Relaxed crystal structures

Cu6TiVSe8 (F-43m), relaxed in r2SCAN:
{"group": "F-43m", "cell": {"a": 11.242}, "sites": [["Cu", "24f", 0.251, 0, 0], ["Ti", "4a", 0, 0, 0], ["V", "4b", 0.5, 0.5, 0.5], ["Se", "16e", 0.1238, 0.1238, 0.1238], ["Se", "16e", 0.6198, 0.6198, 0.6198]]}

TiVB4 (P6/mmm), relaxed in r2SCAN:
{"group": "P6/mmm", "cell": {"a": 3.004, "c": 6.238}, "sites": [["Ti", "1a", 0, 0, 0], ["V", "1b", 0, 0, 0.5], ["B", "4h", "1/3", "2/3", 0.2568]]}

Ti3V2Si3 (P63/mcm), relaxed in r2SCAN:
{"group": "P6_3/mcm", "cell": {"a": 7.318, "c": 4.929}, "sites": [["Ti", "6g", 0.2461, 0, 0.25], ["V", "4d", "1/3", "2/3", 0], ["Si", "6g", 0.6016, 0, 0.25]]}

TiVRe2 (Fm-3m), relaxed in r2SCAN:
{"group": "Fm-3m", "cell": {"a": 6.119}, "sites": [["Ti", "4a", 0, 0, 0], ["V", "4b", 0.5, 0.5, 0.5], ["Re", "8c", 0.25, 0.25, 0.25]]}

TiV8W3 (P3m1), relaxed in r2SCAN:
{"group": "P3m1", "cell": {"a": 4.956, "c": 8.001}, "sites": [["Ti", "1a", 0, 0, 0], ["V", "1b", "1/3", "2/3", 0.0621], ["V", "1b", "1/3", "2/3", 0.5623], ["V", "3d", 0.164, 0.836, 0.3142], ["V", "3d", 0.5028, 0.4972, 0.811], ["W", "1a", 0, 0, 0.6222], ["W", "1c", "2/3", "1/3", 0.1242], ["W", "1c", "2/3", "1/3", 0.5016]]}

Hf3TiV8 (Cm), relaxed in r2SCAN:
{"group": "Cm", "cell": {"a": 8.932, "b": 5.234, "c": 8.841, "beta": 109.11}, "sites": [["Hf", "2a", 0, 0, 0], ["Hf", "2a", 0.1116, 0, 0.3783], ["Hf", "2a", 0.4862, 0, 0.5104], ["Ti", "2a", 0.6219, 0, 0.8808], ["V", "2a", 0.0488, 0, 0.6833], ["V", "2a", 0.326, 0, 0.9381], ["V", "2a", 0.5545, 0, 0.1788], ["V", "2a", 0.7957, 0, 0.4434], ["V", "4b", 0.2939, 0.2635, 0.7026], ["V", "4b", 0.3044, 0.2476, 0.189]]}

Ti4V3Mn5 (Amm2), relaxed in r2SCAN:
{"group": "Amm2", "cell": {"a": 7.693, "b": 5.115, "c": 8.643}, "sites": [["Ti", "4c", 0.1922, 0, 0], ["Ti", "4c", 0.3173, 0, 0.3319], ["V", "2a", 0, 0, 0.494], ["V", "4c", 0.257, 0, 0.6683], ["Mn", "2b", 0.5, 0, 0.8374], ["Mn", "4d", 0, 0.2454, 0.2512], ["Mn", "4e", 0.5, 0.2425, 0.0796]]}

Ti4VGa3 (I4/mmm), relaxed in r2SCAN:
{"group": "I4/mmm", "cell": {"a": 4.383, "c": 12.767}, "sites": [["Ti", "8g", 0, 0.5, 0.1221], ["V", "2a", 0, 0, 0], ["Ga", "2b", 0, 0, 0.5], ["Ga", "4e", 0, 0, 0.2423]]}

TiVTc2 (Fm-3m), relaxed in r2SCAN:
{"group": "Fm-3m", "cell": {"a": 6.092}, "sites": [["Ti", "4a", 0, 0, 0], ["V", "4b", 0.5, 0.5, 0.5], ["Tc", "8c", 0.25, 0.25, 0.25]]}

Ti5VIr6 (Immm), relaxed in r2SCAN:
{"group": "Immm", "cell": {"a": 4.164, "b": 6.961, "c": 12.2}, "sites": [["Ti", "2a", 0, 0, 0], ["Ti", "4i", 0, 0, 0.357], ["Ti", "4j", 0.5, 0, 0.1833], ["V", "2d", 0.5, 0, 0.5], ["Ir", "4h", 0, 0.2805, 0.5], ["Ir", "8l", 0, 0.2328, 0.167]]}

TiIr (P4/mmm), relaxed in r2SCAN:
{"group": "P4/mmm", "cell": {"a": 2.925, "c": 3.475}, "sites": [["Ti", "1a", 0, 0, 0], ["Ir", "1d", 0.5, 0.5, 0.5]]}

TiVAl2 (P4/mmm), relaxed in r2SCAN:
{"group": "P4/mmm", "cell": {"a": 2.781, "c": 7.956}, "sites": [["Ti", "1a", 0, 0, 0], ["V", "1b", 0, 0, 0.5], ["Al", "2h", 0.5, 0.5, 0.2563]]}

Ti3V3Ge5 (C2/m), relaxed in r2SCAN:
{"group": "C2/m", "cell": {"a": 18.237, "b": 5.054, "c": 7.783, "beta": 115.07}, "sites": [["Ti", "4i", 0.0654, 0, 0.8071], ["Ti", "4i", 0.1434, 0, 0.2523], ["Ti", "4i", 0.3572, 0, 0.9679], ["V", "4i", 0.4354, 0, 0.6782], ["V", "8j", 0.1909, 0.2488, 0.6915], ["Ge", "4g", 0, 0.253, 0], ["Ge", "4i", 0.0686, 0, 0.4713], ["Ge", "4i", 0.2145, 0, 0.012], ["Ge", "4i", 0.2876, 0, 0.5848], ["Ge", "4i", 0.433, 0, 0.3409]]}

Ba2TiVS6 (P-3m1), relaxed in r2SCAN:
{"group": "P-3m1", "cell": {"a": 6.783, "c": 5.685}, "sites": [["Ba", "2d", "1/3", "2/3", 0.2565], ["Ti", "1a", 0, 0, 0], ["V", "1b", 0, 0, 0.5], ["S", "6i", 0.1647, 0.8353, 0.7437]]}

TiGe2 (Fddd), relaxed in r2SCAN:
{"group": "Fddd", "origin": 1, "cell": {"a": 8.618, "b": 5.031, "c": 8.755}, "sites": [["Ti", "8a", 0, 0, 0], ["Ge", "16e", 0.3322, 0, 0]]}
